Relaxed structures: F-43m ErAuSn(110) on I-42d CuGaS2(101)

3 cells of ErAuSn(110) on 3 of CuGaS2(101), with [001] along [11-1]; the film is strained by +3.3% and −2.8% in the plane and +0.2% along its normal. The learned potential PET-MAD placed the film on the substrate, for up to three pairs of terminations. DFT then relaxed up to 6 Å on each side of the interface, with the rest of the substrate held and the rest of the film rigid, and the same atoms of each slab alone.

The interface (30 Au, 30 Cu, 30 Er, 30 Ga, 60 S and 30 Sn atoms), relaxed in r2SCAN+rVV10:
210
Lattice="-2.6528 5.8653 0 -13.2638 -5.8653 0 0 0 60.48" pbc="T T F"
S -12.258 1.563 7.294
S -6.952 1.563 7.294
S -1.647 1.563 7.294
Cu -13.337 -5.598 7.848
Cu -10.684 0.267 7.848
Cu -5.378 0.267 7.848
Cu -13.569 -3.011 8.5
Cu -8.263 -3.011 8.5
Cu -5.611 2.854 8.5
S -14.495 -0.915 8.8
S -9.19 -0.915 8.8
S -3.884 -0.915 8.8
Ga -13.179 0.956 9.251
Ga -7.873 0.956 9.251
Ga -2.568 0.956 9.251
S -11.903 -3.18 9.957
S -9.251 2.685 9.957
S -3.945 2.685 9.957
Ga -10.619 -1.379 10.546
Ga -5.313 -1.379 10.546
Ga -2.66 4.486 10.546
S -11.946 0.38 11.131
S -6.64 0.38 11.131
S -1.335 0.38 11.131
Cu -13.263 -3.727 11.708
Cu -10.61 2.138 11.708
Cu -5.305 2.138 11.708
S -14.588 -1.967 12.307
S -9.282 -1.967 12.307
S -6.629 3.899 12.307
Cu -13.264 -0.2 12.899
Cu -7.958 -0.2 12.899
Cu -2.653 -0.2 12.899
S -11.937 -4.301 13.488
S -9.285 1.565 13.488
S -3.979 1.565 13.488
Ga -10.611 -2.533 14.082
Ga -7.958 3.332 14.082
Ga -2.653 3.332 14.082
S -11.94 -0.767 14.673
S -6.634 -0.767 14.673
S -3.982 5.098 14.673
Ga -13.264 -4.866 15.265
Ga -10.611 0.999 15.265
Ga -5.306 0.999 15.265
S -9.285 -3.099 15.858
S -6.632 2.767 15.858
S -1.326 2.767 15.858
Cu -13.264 -1.333 16.448
Cu -7.958 -1.333 16.448
Cu -5.306 4.532 16.448
S -14.588 0.433 17.039
S -9.282 0.433 17.039
S -3.977 0.433 17.039
Cu -10.611 -3.666 17.631
Cu -7.958 2.199 17.631
Cu -2.653 2.199 17.631
S -11.937 -1.901 18.22
S -6.632 -1.901 18.22
S -3.979 3.964 18.22
Ga -10.611 -0.134 18.814
Ga -5.306 -0.134 18.814
Ga -2.653 5.732 18.814
S -11.94 1.633 19.405
S -6.634 1.633 19.405
S -1.329 1.633 19.405
Ga -13.264 -2.466 19.997
Ga -7.958 -2.466 19.997
Ga -5.306 3.399 19.997
S -14.59 -0.699 20.59
S -9.285 -0.699 20.59
S -3.979 -0.699 20.59
Cu -13.264 1.066 21.18
Cu -7.958 1.066 21.18
Cu -2.653 1.066 21.18
S -11.935 -3.033 21.771
S -9.282 2.832 21.771
S -3.977 2.832 21.771
Cu -10.611 -1.267 22.362
Cu -5.306 -1.267 22.362
Cu -2.653 4.599 22.362
S -11.937 0.499 22.952
S -6.632 0.499 22.952
S -1.326 0.499 22.952
Ga -13.264 -3.599 23.545
Ga -10.611 2.266 23.545
Ga -5.306 2.266 23.545
S -14.593 -1.833 24.137
S -9.287 -1.833 24.137
S -6.634 4.032 24.137
Ga -13.27 -0.055 24.721
Ga -7.945 -0.079 24.746
Ga -2.669 -0.057 24.699
S -11.954 -4.149 25.328
S -3.977 1.7 25.316
S -9.302 1.663 25.354
Cu -10.606 -2.397 25.942
Cu -7.962 3.418 25.887
Cu -2.652 3.461 25.904
S -3.947 5.28 26.422
S -6.608 -0.686 26.523
S -11.968 -0.617 26.492
Cu -13.448 -4.559 27.021
Cu -5.263 1.081 27.118
Cu -10.5 1.038 27.246
S -6.531 2.919 27.575
S -9.328 -3.103 27.734
S -1.441 3.041 27.778
Ga -2.63 -1.117 28.159
Ga -7.9 -1.423 28.275
Ga -13.419 -0.969 28.258
S -12.213 -5.147 28.839
S -8.992 0.466 28.943
S -3.946 0.562 28.882
Ga -10.835 -3.309 29.549
Ga -7.242 1.89 29.514
Ga -2.617 2.447 29.748
S -11.821 -1.087 29.846
S -6.561 -2.44 29.922
S -4.221 4.197 30.129
Er -10.859 1.386 31.015
Er -15.569 -0.006 31.489
Er -4.139 -1.729 31.561
Sn -14.127 -2.889 31.751
Sn -5.614 1.123 31.796
Au -2.68 0.784 31.894
Au -10.929 -3.744 31.953
Au -6.985 -1.204 32.047
Sn -9.654 -1.366 32.271
Au -6.257 2.664 34.033
Er -12.19 -2.022 34.061
Au -15.099 -1.429 34.071
Sn -2.002 -0.859 34.079
Au -10.652 0.498 34.075
Sn -9.147 2.991 34.13
Er -7.772 0.232 34.243
Er -3.433 2.076 34.166
Sn -13.453 0.85 34.254
Er -13.1 -5.791 36.459
Er -8.679 -3.836 36.459
Au -11.535 -3.37 36.459
Sn -14.407 -2.881 36.458
Er -4.258 -1.881 36.459
Au -7.113 -1.415 36.459
Sn -9.986 -0.925 36.458
Au -2.692 0.54 36.459
Sn -5.565 1.03 36.458
Er -12.216 -1.881 38.804
Au -15.072 -1.415 38.804
Er -7.795 0.074 38.804
Au -10.65 0.54 38.804
Sn -13.523 1.03 38.804
Er -3.374 2.029 38.804
Au -6.229 2.495 38.804
Sn -9.102 2.985 38.804
Sn -4.68 4.94 38.804
Er -13.1 -5.791 41.149
Er -8.679 -3.836 41.149
Au -11.535 -3.37 41.149
Sn -14.407 -2.881 41.149
Er -4.258 -1.881 41.149
Au -7.113 -1.415 41.149
Sn -9.986 -0.925 41.149
Au -2.692 0.54 41.149
Sn -5.565 1.03 41.149
Er -12.216 -1.881 43.495
Au -15.072 -1.415 43.495
Er -7.795 0.074 43.495
Au -10.65 0.54 43.495
Sn -13.523 1.03 43.494
Er -3.374 2.029 43.495
Au -6.229 2.495 43.495
Sn -9.102 2.985 43.494
Sn -4.68 4.94 43.494
Er -13.1 -5.791 45.84
Er -8.679 -3.836 45.84
Au -11.535 -3.37 45.84
Sn -14.407 -2.881 45.839
Er -4.258 -1.881 45.84
Au -7.113 -1.415 45.84
Sn -9.986 -0.925 45.839
Au -2.692 0.54 45.84
Sn -5.565 1.03 45.839
Er -12.216 -1.881 48.185
Au -15.072 -1.415 48.185
Er -7.795 0.074 48.185
Au -10.65 0.54 48.185
Sn -13.523 1.03 48.185
Er -3.374 2.029 48.185
Au -6.229 2.495 48.185
Sn -9.102 2.985 48.185
Sn -4.68 4.94 48.185
Au -11.532 -3.389 50.554
Sn -14.401 -2.893 50.585
Au -7.11 -1.434 50.554
Sn -9.98 -0.938 50.585
Er -15.751 0.055 50.584
Au -2.689 0.521 50.554
Sn -5.559 1.017 50.585
Er -11.33 2.01 50.584
Er -6.908 3.965 50.584
Er -12.212 -1.879 52.895
Er -7.791 0.076 52.895
Er -3.37 2.031 52.895
Au -15.138 -1.257 52.954
Au -10.716 0.699 52.954
Au -6.295 2.654 52.954
Sn -10.882 -4.785 53.115
Sn -6.46 -2.83 53.115
Sn -2.039 -0.875 53.115

The strained slab of F-43m ErAuSn(110) alone (30 Au, 30 Er and 30 Sn atoms), relaxed in r2SCAN+rVV10:
90
Lattice="-2.6528 5.8653 0 -13.2638 -5.8653 0 0 0 35.84" pbc="T T F"
Sn -14.465 -2.787 7.136
Sn -10.043 -0.833 7.136
Sn -5.622 1.122 7.136
Au -11.596 -3.269 7.434
Au -7.174 -1.315 7.434
Au -2.754 0.641 7.434
Er -13.134 -5.76 7.46
Er -8.712 -3.805 7.459
Er -4.291 -1.851 7.459
Er -12.233 -1.922 9.699
Au -15.089 -1.45 9.719
Er -7.812 0.033 9.7
Au -10.668 0.505 9.719
Sn -13.529 0.98 9.692
Er -3.39 1.988 9.7
Au -6.246 2.46 9.719
Sn -9.108 2.935 9.692
Sn -4.687 4.89 9.692
Au -11.547 -3.411 12.055
Sn -14.42 -2.921 12.054
Au -7.126 -1.456 12.055
Sn -9.998 -0.966 12.054
Er -15.766 0.033 12.055
Au -2.705 0.499 12.055
Sn -5.577 0.989 12.054
Er -11.345 1.988 12.055
Er -6.923 3.944 12.055
Er -12.229 -1.922 14.4
Au -15.084 -1.456 14.4
Er -7.807 0.033 14.4
Au -10.663 0.5 14.4
Sn -13.536 0.989 14.399
Er -3.386 1.989 14.4
Au -6.242 2.455 14.4
Sn -9.114 2.944 14.399
Sn -4.693 4.899 14.399
Au -11.547 -3.411 16.745
Sn -14.42 -2.921 16.745
Au -7.126 -1.456 16.745
Sn -9.998 -0.966 16.745
Er -15.766 0.033 16.745
Au -2.705 0.499 16.745
Sn -5.577 0.989 16.745
Er -11.345 1.988 16.745
Er -6.923 3.944 16.745
Er -12.229 -1.922 19.09
Au -15.084 -1.456 19.09
Er -7.807 0.033 19.09
Au -10.663 0.5 19.09
Sn -13.536 0.989 19.09
Er -3.386 1.989 19.09
Au -6.242 2.455 19.09
Sn -9.114 2.944 19.09
Sn -4.693 4.899 19.09
Au -11.547 -3.411 21.436
Sn -14.42 -2.921 21.435
Au -7.126 -1.456 21.436
Sn -9.998 -0.966 21.435
Er -15.766 0.033 21.436
Au -2.705 0.499 21.436
Sn -5.577 0.989 21.435
Er -11.345 1.988 21.436
Er -6.923 3.944 21.436
Er -12.229 -1.922 23.781
Au -15.084 -1.456 23.781
Er -7.807 0.033 23.781
Au -10.663 0.5 23.781
Sn -13.536 0.989 23.78
Er -3.386 1.989 23.781
Au -6.242 2.455 23.781
Sn -9.114 2.944 23.78
Sn -4.693 4.899 23.78
Au -11.544 -3.429 26.15
Sn -14.414 -2.933 26.181
Au -7.123 -1.474 26.15
Sn -9.992 -0.978 26.181
Er -15.763 0.014 26.18
Au -2.702 0.481 26.15
Sn -5.571 0.977 26.181
Er -11.342 1.97 26.18
Er -6.921 3.925 26.18
Er -12.225 -1.919 28.491
Er -7.804 0.036 28.491
Er -3.382 1.991 28.491
Au -15.15 -1.297 28.55
Au -10.729 0.658 28.55
Au -6.308 2.613 28.55
Sn -13.547 1.04 28.711
Sn -9.126 2.995 28.711
Sn -4.704 4.95 28.711

The interface (30 Au, 30 Cu, 30 Er, 30 Ga, 60 S and 30 Sn atoms), relaxed in r2SCAN+rVV10:
210
Lattice="-2.6528 5.8653 0 -13.2638 -5.8653 0 0 0 60.48" pbc="T T F"
S -14.59 -0.834 7.275
S -9.284 -0.834 7.275
S -3.979 -0.834 7.275
S -11.998 -3.13 8.262
S -9.345 2.735 8.262
S -4.04 2.735 8.262
Ga -13.644 0.771 8.4
Ga -8.339 0.771 8.4
Ga -3.034 0.771 8.4
Ga -10.619 -1.472 8.954
Ga -5.313 -1.472 8.954
Ga -2.661 4.394 8.954
S -11.863 0.371 9.683
S -6.557 0.371 9.683
S -1.252 0.371 9.683
Cu -13.165 -3.69 10.143
Cu -10.512 2.175 10.143
Cu -5.207 2.175 10.143
S -14.603 -1.992 10.785
S -9.297 -1.992 10.785
S -6.644 3.873 10.785
Cu -13.297 -0.219 11.366
Cu -7.991 -0.219 11.366
Cu -2.686 -0.22 11.366
S -11.937 -4.296 11.977
S -9.284 1.569 11.977
S -3.979 1.569 11.977
Ga -10.611 -2.533 12.567
Ga -7.958 3.332 12.567
Ga -2.653 3.332 12.567
S -11.94 -0.767 13.158
S -6.634 -0.767 13.158
S -3.982 5.098 13.158
Ga -13.264 -4.866 13.75
Ga -10.611 0.999 13.75
Ga -5.306 0.999 13.75
S -9.285 -3.099 14.343
S -6.632 2.767 14.343
S -1.326 2.767 14.343
Cu -13.264 -1.333 14.933
Cu -7.958 -1.333 14.933
Cu -5.306 4.532 14.933
S -14.588 0.433 15.524
S -9.282 0.433 15.524
S -3.977 0.433 15.524
Cu -10.611 -3.666 16.116
Cu -7.958 2.199 16.116
Cu -2.653 2.199 16.116
S -11.937 -1.901 16.705
S -6.632 -1.901 16.705
S -3.979 3.964 16.705
Ga -10.611 -0.134 17.299
Ga -5.306 -0.134 17.299
Ga -2.653 5.732 17.299
S -11.94 1.633 17.89
S -6.634 1.633 17.89
S -1.329 1.633 17.89
Ga -13.264 -2.466 18.481
Ga -7.958 -2.466 18.481
Ga -5.306 3.399 18.481
S -14.59 -0.699 19.075
S -9.285 -0.699 19.075
S -3.979 -0.699 19.075
Cu -13.264 1.066 19.664
Cu -7.958 1.066 19.664
Cu -2.653 1.066 19.664
S -11.935 -3.033 20.256
S -9.282 2.832 20.256
S -3.977 2.832 20.256
Cu -10.611 -1.267 20.847
Cu -5.306 -1.267 20.847
Cu -2.653 4.599 20.847
S -11.937 0.499 21.437
S -6.632 0.499 21.437
S -1.326 0.499 21.437
Ga -13.264 -3.599 22.03
Ga -10.611 2.266 22.03
Ga -5.306 2.266 22.03
S -14.593 -1.833 22.622
S -9.287 -1.833 22.622
S -6.634 4.032 22.622
Ga -13.264 -0.067 23.213
Ga -7.958 -0.067 23.213
Ga -2.653 -0.067 23.213
S -11.937 -4.165 23.807
S -9.285 1.701 23.807
S -3.979 1.701 23.807
Cu -10.611 -2.4 24.396
Cu -7.958 3.466 24.396
Cu -2.653 3.466 24.396
S -6.621 -0.627 24.95
S -11.9 -0.615 24.998
S -4.006 5.212 25.023
Cu -13.188 -4.835 25.624
Cu -5.334 1.143 25.559
Cu -10.542 1.129 25.657
S -14.497 -2.997 26.024
S -9.259 -2.975 26.167
S -6.644 2.91 26.154
Ga -7.93 -1.193 26.725
Ga -13.18 -1.288 26.775
Ga -2.744 -1.152 26.794
S -14.496 0.497 27.386
S -4.082 0.596 27.374
S -9.223 0.549 27.453
Ga -2.734 2.465 27.651
Ga -7.911 2.374 27.976
Ga -10.368 -3.693 28.055
S -6.632 -1.715 28.517
S -4.021 4.116 28.545
S -11.832 -1.898 28.556
Cu -0.311 0.229 28.739
Cu -5.318 0.102 29.298
Cu -10.092 -0.317 29.463
S -1.727 1.822 29.522
S -11.734 1.376 29.731
Cu -12.879 -3.396 29.847
S -6.561 2.026 29.846
Cu -8.335 -2.278 29.927
Cu -4.316 -1.841 30.906
Er -3.949 2.878 31.307
Er -12.437 -0.778 31.364
Er -8.216 0.942 31.682
Au -9.763 -1.421 31.831
Sn -2.437 -0.175 31.872
Sn -11.384 -3.796 31.957
Au -14.267 -3.442 32.014
Sn -6.84 -2.019 32.018
Au -5.249 0.328 31.954
Er -13.555 -5.117 34.137
Er -9.082 -3.089 34.114
Au -13.294 0.308 34.075
Au -4.447 4.138 34.125
Sn -14.88 -2.061 34.177
Er -4.632 -1.212 34.197
Sn -10.452 -0.14 34.155
Sn -5.998 1.781 34.154
Au -8.867 2.228 34.2
Sn -11.319 -4.108 36.485
Au -14.192 -3.619 36.486
Sn -6.898 -2.153 36.485
Au -9.771 -1.663 36.486
Er -12.626 -1.197 36.486
Sn -2.477 -0.198 36.485
Au -5.349 0.292 36.486
Er -8.205 0.758 36.486
Er -3.784 2.713 36.486
Er -13.51 -5.108 38.831
Er -9.089 -3.152 38.831
Sn -14.856 -2.153 38.83
Er -4.668 -1.197 38.831
Sn -10.435 -0.198 38.83
Au -13.308 0.292 38.831
Sn -6.014 1.757 38.83
Au -8.886 2.247 38.831
Au -4.465 4.202 38.831
Sn -11.319 -4.108 41.176
Au -14.192 -3.619 41.176
Sn -6.898 -2.153 41.176
Au -9.771 -1.663 41.176
Er -12.626 -1.197 41.176
Sn -2.477 -0.198 41.176
Au -5.349 0.292 41.176
Er -8.205 0.758 41.176
Er -3.784 2.713 41.176
Er -13.51 -5.108 43.521
Er -9.089 -3.152 43.521
Sn -14.856 -2.153 43.521
Er -4.668 -1.197 43.521
Sn -10.435 -0.198 43.521
Au -13.308 0.292 43.521
Sn -6.014 1.757 43.521
Au -8.886 2.247 43.521
Au -4.465 4.202 43.521
Sn -11.319 -4.108 45.866
Au -14.192 -3.619 45.867
Sn -6.898 -2.153 45.866
Au -9.771 -1.663 45.867
Er -12.626 -1.197 45.867
Sn -2.477 -0.198 45.866
Au -5.349 0.292 45.867
Er -8.205 0.758 45.867
Er -3.784 2.713 45.867
Er -13.51 -5.108 48.212
Er -9.089 -3.152 48.212
Sn -14.856 -2.153 48.211
Er -4.668 -1.197 48.212
Sn -10.435 -0.198 48.211
Au -13.308 0.292 48.212
Sn -6.014 1.757 48.211
Au -8.886 2.247 48.212
Au -4.465 4.202 48.212
Sn -11.325 -4.096 50.612
Au -14.195 -3.6 50.581
Sn -6.904 -2.141 50.612
Au -9.774 -1.645 50.581
Er -12.628 -1.178 50.611
Sn -2.483 -0.186 50.612
Au -5.352 0.31 50.581
Er -8.207 0.777 50.611
Er -3.786 2.732 50.611
Er -13.514 -5.11 52.922
Er -9.093 -3.155 52.922
Er -4.672 -1.2 52.922
Au -13.242 0.133 52.981
Au -8.82 2.088 52.981
Au -4.399 4.043 52.981
Sn -14.845 -2.204 53.142
Sn -10.424 -0.249 53.142
Sn -6.002 1.706 53.142
